Relaxed structures from a DFT study of an O vacancy near the interface of monoclinic HfO2(001) on amorphous SiO2

They can include metastable forms and reference structures, such as a clean host or a free molecule. Learned potentials proposed many of the starting structures, and made any amorphous part.

A periodic cell (Hf50O177Si39), relaxed in HSE06:
266
Lattice="11.4649 0 0 0.1224 11.5557 0 0 0 26.6217" pbc="T T T"
O 2.805 8.695 0.049
O 10.482 1.807 0.122
O 7.945 8.761 0.129
O 1.131 6.82 0.196
O 3.572 11.362 0.208
O 6.159 4.188 0.311
O 9.801 5.475 0.486
O 7.341 0.381 0.648
O 0.552 9.41 0.559
O 5.358 7.093 0.652
Hf 8.001 4.317 0.8
Hf 3.469 6.814 0.872
Hf 5.658 11.256 0.9
Hf 9.968 9.048 0.998
Hf 0.713 2.211 1.127
Hf 9.061 0.765 1.443
Hf 4.885 3.347 1.557
Hf 0.161 5.602 1.55
Hf 6.852 7.786 1.636
Hf 2.408 10.106 1.555
O 3.614 4.923 1.732
O 1.231 0.343 1.768
O 8.314 2.697 1.888
O 10.667 7.397 2.004
O 5.988 9.621 1.963
O 7.778 6.032 2.326
O 5.475 1.443 2.383
O 10.114 10.671 2.43
O 0.909 3.748 2.455
O 3.287 8.354 2.532
O 10.816 1.718 2.72
O 8.603 8.62 2.727
O 3.979 10.92 2.742
O 1.702 6.263 2.805
O 6.222 3.946 2.943
O 3.439 2.791 3.116
O 10.378 5.11 3.198
O 8.11 0.508 3.3
O 1.282 9.75 3.278
O 5.894 7.474 3.445
Hf 0.222 0.003 3.655
Hf 7.185 2.285 3.723
Hf 2.613 4.599 3.676
Hf 9.512 6.937 3.672
Hf 4.884 9.276 3.746
Hf 3.991 1.041 4.01
Hf 10.874 3.343 4.121
Hf 1.775 7.923 4.118
Hf 8.675 10.248 4.116
Hf 6.353 5.622 4.16
O 1.967 0.737 4.407
O 8.899 3.001 4.535
O 4.329 5.312 4.484
O 6.672 9.954 4.501
O 11.237 7.541 4.558
O 5.867 1.293 5.043
O 10.56 10.54 5.047
O 1.313 3.617 5.056
O 8.237 5.908 5.086
O 3.658 8.212 5.137
O 11.184 1.446 5.322
O 4.394 10.688 5.33
O 6.659 3.745 5.425
O 2.078 6.056 5.397
O 8.973 8.363 5.372
O 3.611 2.074 5.851
O 10.526 4.379 5.931
O 1.383 8.953 5.908
O 8.292 11.282 5.928
O 5.973 6.575 6.026
Hf 1.618 1.721 6.267
Hf 10.868 8.603 6.337
Hf 6.29 10.943 6.298
Hf 8.523 4.037 6.362
Hf 3.948 6.329 6.358
Hf 9.921 0.401 6.709
Hf 5.335 2.734 6.721
Hf 3.125 9.636 6.731
Hf 0.788 5.055 6.775
Hf 7.708 7.33 6.778
O 2.172 11.439 7.039
O 6.737 9.107 7.112
O 9.007 2.225 7.15
O 4.402 4.522 7.153
O 11.338 6.844 7.234
O 10.898 10.264 7.637
O 6.224 1.037 7.664
O 1.665 3.345 7.687
O 4.018 7.943 7.749
O 8.59 5.647 7.76
O 0.126 1.275 7.939
O 4.803 10.504 7.926
O 7.05 3.606 8.011
O 2.469 5.9 8.027
O 9.373 8.179 8.029
O 8.845 0.067 8.515
O 4.275 2.407 8.519
O 2.026 9.289 8.493
O 11.163 4.692 8.604
O 6.678 7.016 8.67
Hf 7.934 1.859 8.913
Hf 5.687 8.791 8.938
Hf 1.109 11.101 8.869
Hf 3.34 4.197 8.967
Hf 10.249 6.503 9.063
Hf 4.718 0.584 9.286
Hf 0.172 2.882 9.366
Hf 7.116 5.193 9.438
Hf 2.507 7.543 9.442
Hf 9.391 9.816 9.357
O 2.724 0.239 9.671
O 7.405 9.522 9.736
O 9.657 2.425 9.885
O 5.111 4.877 9.863
O 0.544 7.093 9.916
O 11.269 10.129 10.193
O 6.601 0.837 10.258
O 2.031 3.174 10.292
O 8.98 5.37 10.398
O 4.439 7.727 10.381
O 0.483 0.986 10.538
O 7.36 3.284 10.539
O 5.155 10.222 10.512
O 2.848 5.595 10.626
O 9.709 7.909 10.726
O 4.332 1.625 11.057
O 2.126 8.833 11.092
O 8.983 10.948 11.134
O 11.27 3.871 11.25
Hf 2.335 1.212 11.522
O 6.731 6.118 11.517
Hf 9.237 3.629 11.598
Hf 4.723 5.921 11.619
Hf 7.077 10.456 11.607
Hf 0.128 8.25 11.7
Hf 6.143 2.2 11.794
Hf 10.768 11.536 11.823
Hf 3.86 9.471 11.893
Hf 1.563 4.598 12.028
O 3.039 11.145 12.347
Hf 8.423 7.03 12.397
O 7.543 8.759 12.384
O 5.024 3.863 12.479
O 1.474 6.873 12.561
O 11.037 9.838 12.695
O 9.648 1.652 12.799
O 2.555 2.901 12.839
O 7.219 0.676 12.88
O 7.626 3.076 13.041
O 4.012 7.719 12.996
O 0.71 0.661 13.138
O 9.377 4.937 13.115
O 5.468 10.52 13.088
O 10.496 7.074 13.176
O 3.301 5.4 13.26
Si 4.01 3.124 13.535
O 4.78 1.612 13.595
Si 8.26 1.711 13.647
Si 2.725 6.889 13.583
O 0.492 4.785 13.657
Si 10.612 5.595 13.957
Si 5.035 0.066 14.235
O 1.612 9.83 14.263
O 8.077 6.925 14.375
Si 0.838 11.291 14.453
O 3.927 3.564 15.04
O 10.789 11.034 15.024
O 2.297 7.412 15.056
O 3.93 11.065 15.082
O 8.203 1.703 15.269
O 6.132 0.291 15.386
Si 1.615 8.808 15.532
O 8.968 9.119 15.528
O 10.481 5.447 15.571
O 1.515 0.41 15.711
Si 8.232 7.677 15.774
O 11.532 8.67 15.956
Si 10.349 9.796 15.984
Si 6.889 1.428 16.23
Si 2.901 11.133 16.306
O 6.009 2.79 16.437
O 6.78 7.881 16.43
Si 4.607 3.623 16.488
O 2.458 9.603 16.676
O 4.728 5.194 16.821
O 9.043 6.924 16.986
Si 10.284 5.905 17.111
O 3.522 2.977 17.477
O 10.202 10.379 17.464
O 3.398 0.331 17.579
O 7.201 0.815 17.687
O 0.15 6.644 17.67
O 4.594 7.739 17.698
Si 6.109 8.332 17.811
O 6.338 9.918 17.903
Si 4.191 6.19 17.988
O 10.021 4.735 18.247
O 2.614 6.087 18.233
Si 3.082 1.717 18.363
O 1.51 1.762 18.685
Si 7.042 11.126 18.713
Si 1.185 6.424 18.888
Si 10.065 10.635 19.035
O 6.694 7.693 19.197
O 4.986 5.691 19.301
O 10.768 0.404 19.414
O 8.479 10.754 19.368
O 4.002 1.784 19.672
Si 10.695 4.405 19.718
Si 0.392 1.509 19.831
O 0.642 5.193 19.78
O 1.278 7.718 19.835
O 10.736 9.417 19.856
O 5.973 11.453 19.87
O 10.997 2.853 19.978
Si 6.17 6.448 20.084
O 7.386 5.44 20.361
O 1.797 10.169 20.493
Si 0.663 9.004 20.57
Si 4.836 0.845 20.677
O 9.776 4.848 20.981
O 1.2 1.062 21.179
O 3.695 0.041 21.522
O 5.828 1.761 21.548
O 5.526 6.854 21.523
Si 8.313 5.013 21.612
Si 2.216 11.309 21.584
O 5.193 4.227 22.026
O 0.332 8.757 22.142
O 7.716 3.614 22.242
Si 6.208 3.031 22.442
Si 5.027 5.742 22.589
O 8.273 6.196 22.745
O 3.507 5.972 23.03
O 1.79 10.73 23.044
Si 0.664 9.624 23.469
O 5.981 5.806 23.9
O 5.943 2.478 23.969
Si 7.359 6.608 24.037
O 10.851 10.421 24.036
O 1.583 4.666 24.144
O 6.986 8.147 24.293
Si 3.055 5.25 24.41
O 9.326 1.03 24.532
O 10.996 3.022 24.456
O 8.259 10.279 24.511
O 3.404 1.381 24.558
O 1.174 8.601 24.612
O 3.973 3.955 24.679
O 10.746 5.608 24.703
Si 4.575 2.507 24.796
Si 9.623 11.018 24.887
Si 0.271 4.362 24.979
Si 9.799 2.349 25.307
Si 7.229 9.363 25.349
O 8.188 6.142 25.365
O 3.278 6.191 25.648
Si 9.769 6.358 25.727
O 8.653 3.335 25.781
O 5.938 10.164 25.843
O 10.225 7.87 25.934
Si 2.973 1.226 26.17
Si 1.269 8.316 26.188
O 4.567 2.086 26.448
O 9.832 10.854 26.497
O 0.6 4.085 26.58

A periodic cell (Hf50O177Si39, charge -1, net moment 1 μB), relaxed in HSE06:
266
Lattice="11.4649 0 0 0.1224 11.5557 0 0 0 26.6217" pbc="T T T"
O 10.697 1.68 0.083
O 0.566 4.093 0.088
O 2.867 8.656 0.074
O 7.937 8.815 0.088
O 3.396 11.348 0.094
O 1.186 6.749 0.214
O 6.187 4.187 0.325
O 0.579 9.316 0.516
O 7.439 0.32 0.62
O 9.662 5.291 0.563
Hf 5.649 11.458 0.657
O 5.448 7.055 0.776
Hf 10.002 9.015 0.937
Hf 3.535 6.816 0.959
Hf 0.941 2.269 1.232
Hf 9.169 0.811 1.348
Hf 7.789 4.512 1.261
Hf 4.78 3.25 1.444
Hf 2.432 10.14 1.523
Hf 0.151 5.599 1.593
Hf 6.824 8.024 1.677
O 1.237 0.328 1.807
O 8.357 2.703 1.795
O 3.648 4.946 1.79
O 5.87 9.771 1.885
O 10.634 7.367 2.002
O 5.505 1.485 2.398
O 10.149 10.709 2.358
O 7.761 6.202 2.471
O 0.952 3.854 2.591
O 3.318 8.401 2.562
O 10.847 1.772 2.748
O 8.631 8.697 2.711
O 1.713 6.333 2.812
O 3.884 11 2.785
O 6.362 4.048 2.851
O 10.338 5.14 3.246
O 8.187 0.579 3.264
O 3.616 2.917 3.309
O 1.27 9.765 3.28
O 5.915 7.617 3.508
Hf 0.235 0.036 3.631
Hf 7.182 2.292 3.679
Hf 2.635 4.664 3.705
Hf 9.513 6.993 3.699
Hf 4.856 9.385 3.735
Hf 3.998 1.083 4.034
Hf 10.89 3.365 4.14
Hf 1.79 7.979 4.115
Hf 8.691 10.329 4.072
Hf 6.343 5.723 4.181
O 1.959 0.831 4.413
O 8.88 3.059 4.512
O 4.351 5.439 4.491
O 6.68 10.064 4.457
O 11.248 7.587 4.563
O 5.896 1.338 5.05
O 10.56 10.575 5.034
O 1.332 3.653 5.127
O 8.239 5.955 5.128
O 3.661 8.278 5.16
O 11.175 1.487 5.348
O 6.626 3.805 5.401
O 2.085 6.091 5.416
O 8.973 8.405 5.374
O 4.402 10.744 5.353
O 3.626 2.04 5.936
O 1.384 8.989 5.93
O 8.304 11.328 5.916
O 10.522 4.399 5.964
O 5.981 6.62 6.066
Hf 1.618 1.759 6.281
Hf 8.509 4.074 6.336
Hf 10.875 8.639 6.33
Hf 6.311 10.985 6.285
Hf 3.951 6.381 6.368
Hf 9.927 0.437 6.696
Hf 5.345 2.773 6.716
Hf 3.13 9.676 6.739
Hf 0.792 5.079 6.783
Hf 7.727 7.369 6.788
O 2.15 11.458 7.043
O 8.99 2.252 7.138
O 4.38 4.551 7.143
O 6.743 9.148 7.11
O 11.329 6.871 7.236
O 10.897 10.298 7.639
O 6.231 1.069 7.666
O 1.674 3.373 7.728
O 8.592 5.675 7.775
O 4.022 7.98 7.769
O 4.807 10.538 7.934
O 0.124 1.308 7.956
O 7.046 3.642 8
O 2.469 5.938 8.043
O 9.376 8.21 8.04
O 8.842 0.093 8.515
O 2.032 9.318 8.514
O 4.314 2.456 8.556
O 11.175 4.721 8.625
O 6.688 7.052 8.688
Hf 7.93 1.885 8.895
Hf 5.688 8.822 8.932
Hf 1.106 11.127 8.867
Hf 3.34 4.223 8.968
Hf 10.25 6.523 9.062
Hf 4.724 0.613 9.28
Hf 9.395 9.852 9.349
Hf 0.181 2.906 9.372
Hf 7.121 5.22 9.428
Hf 2.507 7.569 9.446
O 2.725 0.275 9.664
O 7.413 9.543 9.738
O 9.657 2.446 9.874
O 5.115 4.913 9.862
O 0.546 7.118 9.922
O 11.27 10.145 10.198
O 6.606 0.851 10.256
O 2.039 3.189 10.315
O 8.977 5.382 10.398
O 4.44 7.749 10.394
O 7.353 3.3 10.533
O 5.157 10.237 10.513
O 0.485 1.001 10.554
O 2.848 5.608 10.637
O 9.713 7.909 10.746
O 4.337 1.622 11.075
O 2.122 8.838 11.113
O 8.987 10.96 11.14
O 11.269 3.881 11.258
Hf 2.341 1.217 11.523
O 6.732 6.133 11.527
Hf 9.232 3.634 11.58
Hf 4.728 5.934 11.619
Hf 7.08 10.46 11.602
Hf 0.13 8.248 11.712
Hf 6.148 2.205 11.79
Hf 10.774 11.537 11.828
Hf 3.865 9.47 11.892
Hf 1.571 4.596 12.031
O 3.032 11.143 12.345
Hf 8.427 7.035 12.392
O 7.55 8.768 12.391
O 5.027 3.861 12.486
O 1.475 6.869 12.572
O 11.034 9.839 12.706
O 9.651 1.65 12.8
O 7.217 0.674 12.878
O 2.558 2.894 12.853
O 7.631 3.073 13.042
O 4.013 7.719 13.003
O 9.365 4.945 13.085
O 5.465 10.509 13.086
O 0.698 0.646 13.165
O 10.498 7.071 13.203
O 3.306 5.394 13.268
Si 4.016 3.115 13.539
O 4.795 1.606 13.605
Si 8.262 1.705 13.641
Si 2.73 6.882 13.586
O 0.49 4.78 13.661
Si 10.598 5.572 13.945
Si 5.037 0.056 14.23
O 1.607 9.805 14.273
O 8.069 6.91 14.374
Si 0.823 11.261 14.467
O 3.925 3.533 15.052
O 2.311 7.391 15.067
O 10.783 10.991 15.057
O 3.922 11.072 15.073
O 8.205 1.675 15.265
O 6.144 0.238 15.379
O 10.4 5.335 15.542
Si 1.625 8.783 15.541
O 8.972 9.072 15.569
O 1.5 0.377 15.731
Si 8.231 7.629 15.787
O 11.549 8.631 15.979
Si 10.357 9.747 16.014
Si 6.9 1.37 16.228
Si 2.902 11.113 16.305
O 6.008 2.72 16.446
Si 4.617 3.567 16.495
O 6.78 7.82 16.452
O 2.481 9.578 16.675
O 4.787 5.135 16.818
O 9.042 6.855 16.988
Si 10.255 5.798 17.082
O 3.527 2.941 17.493
O 10.223 10.309 17.502
O 3.408 0.302 17.577
O 0.168 6.494 17.562
O 7.223 0.746 17.68
O 4.58 7.675 17.693
Si 6.092 8.277 17.822
O 6.329 9.864 17.902
Si 4.202 6.117 17.971
O 9.998 4.651 18.242
O 2.623 5.947 18.163
Si 3.08 1.678 18.376
O 1.506 1.705 18.696
Si 7.044 11.066 18.714
Si 1.192 6.322 18.791
Si 10.066 10.566 19.072
O 6.659 7.651 19.22
O 4.971 5.633 19.301
O 10.751 0.351 19.434
O 8.474 10.68 19.379
O 1.312 7.682 19.625
O 3.99 1.734 19.689
Si 10.682 4.344 19.717
Si 0.393 1.442 19.849
O 0.618 5.158 19.753
O 10.737 9.353 19.905
O 5.968 11.405 19.857
O 11.016 2.8 19.997
Si 6.138 6.399 20.103
O 7.366 5.408 20.375
O 1.805 10.093 20.398
Si 0.715 8.888 20.491
Si 4.825 0.78 20.684
O 9.753 4.783 20.969
O 1.199 0.96 21.183
O 5.462 6.799 21.526
Si 2.209 11.185 21.544
O 3.809 11.496 21.497
O 5.816 1.692 21.551
Si 8.294 4.957 21.621
O 5.174 4.17 22
O 0.522 8.454 22.039
O 7.685 3.562 22.236
Si 6.174 2.973 22.448
Si 5.01 5.669 22.599
O 8.277 6.146 22.745
O 1.765 10.515 22.949
O 3.523 5.829 23.127
Si 0.724 9.333 23.392
O 5.986 5.756 23.883
O 10.748 9.866 23.867
O 5.898 2.456 23.959
Si 7.361 6.555 24.042
O 9.944 0.746 24.341
O 7.038 8.11 24.287
O 1.627 4.809 24.366
O 8.231 10.334 24.429
O 11.44 2.828 24.456
O 3.413 1.368 24.601
Si 3.158 5.2 24.587
O 1.277 8.409 24.595
Si 9.738 10.769 24.739
O 10.608 5.309 24.773
Si 4.62 2.39 24.95
O 3.993 3.869 24.986
O 1.016 0.409 25.147
Si 11.185 1.398 25.148
Si 0.333 4.262 25.091
Si 7.24 9.383 25.291
O 8.122 6.002 25.364
O 3.463 6.243 25.72
O 5.938 10.204 25.731
Si 9.685 6.153 25.784
Si 2.414 1.01 25.904
O 10.161 7.659 25.987
Si 1.367 8.229 26.191
O 5.081 1.881 26.441
O 9.91 10.712 26.359

A periodic cell (Hf50O177Si39, charge -2), relaxed in HSE06:
266
Lattice="11.4649 0 0 0.1224 11.5557 0 0 0 26.6217" pbc="T T T"
O 10.739 1.641 0.09
O 0.583 4.078 0.102
O 2.867 8.629 0.068
O 7.942 8.816 0.081
O 3.378 11.316 0.067
O 1.182 6.724 0.21
O 6.086 4.153 0.367
O 0.581 9.293 0.519
O 7.469 0.302 0.625
O 9.653 5.269 0.586
Hf 5.672 11.48 0.635
O 5.458 7.057 0.774
Hf 10.004 9.011 0.931
Hf 3.547 6.806 0.96
Hf 1.078 2.264 1.242
Hf 9.201 0.84 1.345
Hf 7.706 4.505 1.253
Hf 4.614 3.18 1.465
Hf 2.44 10.139 1.509
Hf 0.146 5.576 1.601
Hf 6.826 8.041 1.676
O 1.211 0.29 1.795
O 8.341 2.704 1.777
O 3.629 4.966 1.835
O 5.863 9.783 1.881
O 10.63 7.36 1.998
O 5.485 1.474 2.392
O 10.155 10.717 2.356
O 7.768 6.236 2.454
O 0.968 3.862 2.623
O 3.324 8.391 2.562
O 8.636 8.717 2.707
O 10.856 1.779 2.755
O 1.688 6.351 2.824
O 3.86 10.983 2.797
O 6.439 4.093 2.894
O 8.2 0.597 3.27
O 10.343 5.145 3.267
O 1.272 9.764 3.288
O 3.803 3.036 3.491
O 5.93 7.641 3.512
Hf 0.228 0.037 3.611
Hf 7.174 2.309 3.664
Hf 2.639 4.688 3.724
Hf 9.508 6.995 3.683
Hf 4.851 9.396 3.726
Hf 3.98 1.1 4.008
Hf 10.894 3.359 4.132
Hf 1.786 7.985 4.107
Hf 8.689 10.347 4.06
Hf 6.347 5.743 4.174
O 1.946 0.892 4.38
O 8.877 3.059 4.519
O 4.349 5.53 4.49
O 6.678 10.082 4.454
O 11.24 7.601 4.562
O 5.898 1.34 5.05
O 10.555 10.576 5.036
O 1.333 3.655 5.149
O 8.239 5.962 5.132
O 3.656 8.292 5.166
O 11.168 1.488 5.356
O 6.617 3.815 5.419
O 2.078 6.095 5.426
O 8.963 8.411 5.375
O 4.393 10.755 5.351
O 1.38 8.987 5.941
O 8.303 11.335 5.92
O 3.622 1.989 5.98
O 10.52 4.399 5.974
O 5.987 6.629 6.089
Hf 1.614 1.77 6.275
Hf 8.505 4.08 6.325
Hf 10.87 8.648 6.317
Hf 6.304 11.006 6.268
Hf 3.956 6.399 6.362
Hf 9.923 0.444 6.688
Hf 5.334 2.775 6.699
Hf 3.126 9.687 6.729
Hf 0.786 5.083 6.779
Hf 7.729 7.382 6.782
O 2.12 11.453 7.029
O 8.988 2.259 7.143
O 4.357 4.551 7.128
O 6.739 9.161 7.112
O 11.318 6.876 7.236
O 10.89 10.308 7.644
O 6.232 1.081 7.67
O 1.671 3.381 7.741
O 8.591 5.686 7.781
O 4.021 7.996 7.776
O 4.801 10.555 7.931
O 0.12 1.319 7.963
O 7.045 3.655 8.004
O 2.465 5.953 8.049
O 9.373 8.222 8.047
O 8.839 0.104 8.521
O 2.033 9.33 8.52
O 4.326 2.474 8.571
O 11.171 4.729 8.635
O 6.69 7.067 8.701
Hf 7.926 1.896 8.886
Hf 5.688 8.835 8.921
Hf 1.1 11.133 8.857
Hf 3.335 4.231 8.958
Hf 10.248 6.532 9.054
Hf 4.726 0.624 9.27
Hf 9.394 9.866 9.341
Hf 0.179 2.913 9.369
Hf 7.122 5.229 9.416
Hf 2.506 7.578 9.437
O 2.722 0.292 9.654
O 7.413 9.553 9.741
O 9.654 2.456 9.879
O 5.113 4.933 9.855
O 0.542 7.133 9.92
O 11.266 10.15 10.2
O 6.606 0.855 10.257
O 2.037 3.194 10.321
O 8.971 5.393 10.405
O 4.434 7.757 10.399
O 7.347 3.31 10.533
O 5.154 10.244 10.51
O 0.482 1.008 10.557
O 2.843 5.612 10.638
O 9.709 7.91 10.757
O 4.337 1.622 11.081
O 2.117 8.847 11.117
O 8.985 10.966 11.146
O 11.267 3.89 11.263
Hf 2.342 1.222 11.513
O 6.728 6.143 11.538
Hf 9.228 3.644 11.572
Hf 4.727 5.946 11.608
Hf 7.079 10.464 11.597
Hf 0.128 8.255 11.708
Hf 6.148 2.21 11.783
Hf 10.773 11.542 11.824
Hf 3.861 9.476 11.885
Hf 1.571 4.599 12.024
O 3.027 11.15 12.344
Hf 8.428 7.04 12.385
O 7.551 8.774 12.397
O 5.024 3.864 12.479
O 1.472 6.876 12.57
O 11.038 9.847 12.711
O 9.65 1.652 12.803
O 7.212 0.679 12.88
O 2.555 2.897 12.855
O 7.628 3.078 13.042
O 4.008 7.734 13.01
O 9.367 4.947 13.088
O 5.461 10.511 13.084
O 0.692 0.65 13.171
O 10.5 7.076 13.211
O 3.308 5.402 13.263
Si 4.016 3.119 13.532
O 4.793 1.611 13.61
Si 8.259 1.709 13.636
Si 2.727 6.887 13.581
O 0.497 4.787 13.664
Si 10.602 5.574 13.943
Si 5.033 0.058 14.223
O 1.603 9.801 14.275
O 8.072 6.91 14.377
Si 0.814 11.255 14.462
O 3.933 3.546 15.044
O 2.306 7.385 15.067
O 10.777 10.986 15.063
O 3.918 11.074 15.07
O 8.2 1.677 15.262
O 6.139 0.233 15.379
O 10.399 5.325 15.541
Si 1.622 8.777 15.54
O 8.967 9.069 15.586
O 1.491 0.368 15.732
Si 8.234 7.62 15.79
O 11.547 8.628 15.985
Si 10.355 9.743 16.02
Si 6.898 1.365 16.223
Si 2.896 11.107 16.299
O 6.002 2.711 16.451
Si 4.614 3.563 16.49
O 6.784 7.799 16.463
O 2.482 9.57 16.672
O 4.791 5.126 16.828
O 9.05 6.848 16.992
Si 10.26 5.787 17.08
O 3.513 2.932 17.476
O 10.23 10.309 17.508
O 3.4 0.295 17.574
O 0.177 6.479 17.556
O 7.231 0.738 17.672
O 4.582 7.668 17.697
Si 6.095 8.269 17.828
O 6.336 9.856 17.894
Si 4.207 6.11 17.979
O 10.003 4.642 18.244
O 2.63 5.935 18.17
Si 3.073 1.672 18.367
O 1.501 1.7 18.695
Si 7.047 11.061 18.706
Si 1.196 6.315 18.79
Si 10.069 10.561 19.078
O 6.654 7.655 19.232
O 4.978 5.63 19.308
O 10.748 0.35 19.442
O 8.474 10.674 19.378
O 1.313 7.681 19.611
O 3.991 1.735 19.673
Si 10.684 4.34 19.723
O 0.62 5.156 19.755
O 5.965 11.402 19.841
Si 0.395 1.436 19.856
O 10.739 9.348 19.909
O 11.021 2.797 20.003
Si 6.139 6.4 20.118
O 7.374 5.417 20.383
O 1.806 10.091 20.381
Si 0.721 8.882 20.491
Si 4.828 0.782 20.669
O 9.754 4.782 20.969
O 1.206 0.95 21.183
O 5.825 1.701 21.518
O 5.457 6.799 21.535
Si 2.219 11.172 21.538
O 3.816 11.492 21.477
Si 8.297 4.955 21.631
O 5.181 4.173 21.992
O 0.539 8.438 22.032
O 7.688 3.555 22.228
Si 6.173 2.968 22.443
Si 5.007 5.664 22.61
O 8.284 6.135 22.758
O 1.794 10.481 22.931
O 3.519 5.822 23.131
Si 0.732 9.321 23.393
O 10.751 9.863 23.827
O 5.895 2.43 23.936
O 5.991 5.748 23.886
Si 7.367 6.543 24.06
O 9.957 0.743 24.343
O 7.05 8.1 24.288
O 1.614 4.809 24.367
O 8.246 10.322 24.409
O 11.46 2.805 24.461
O 3.413 1.335 24.578
Si 3.151 5.172 24.589
O 1.269 8.395 24.596
Si 9.753 10.764 24.724
O 10.596 5.273 24.793
Si 4.618 2.355 24.94
O 3.987 3.834 24.934
O 1.016 0.34 25.083
Si 0.335 4.236 25.11
Si 11.218 1.37 25.163
Si 7.253 9.384 25.285
O 8.114 5.976 25.381
O 3.476 6.2 25.729
O 5.952 10.208 25.711
Si 9.682 6.122 25.811
Si 2.389 0.981 25.872
O 10.151 7.635 25.988
Si 1.364 8.205 26.196
O 9.928 10.682 26.337
O 5.113 1.838 26.406
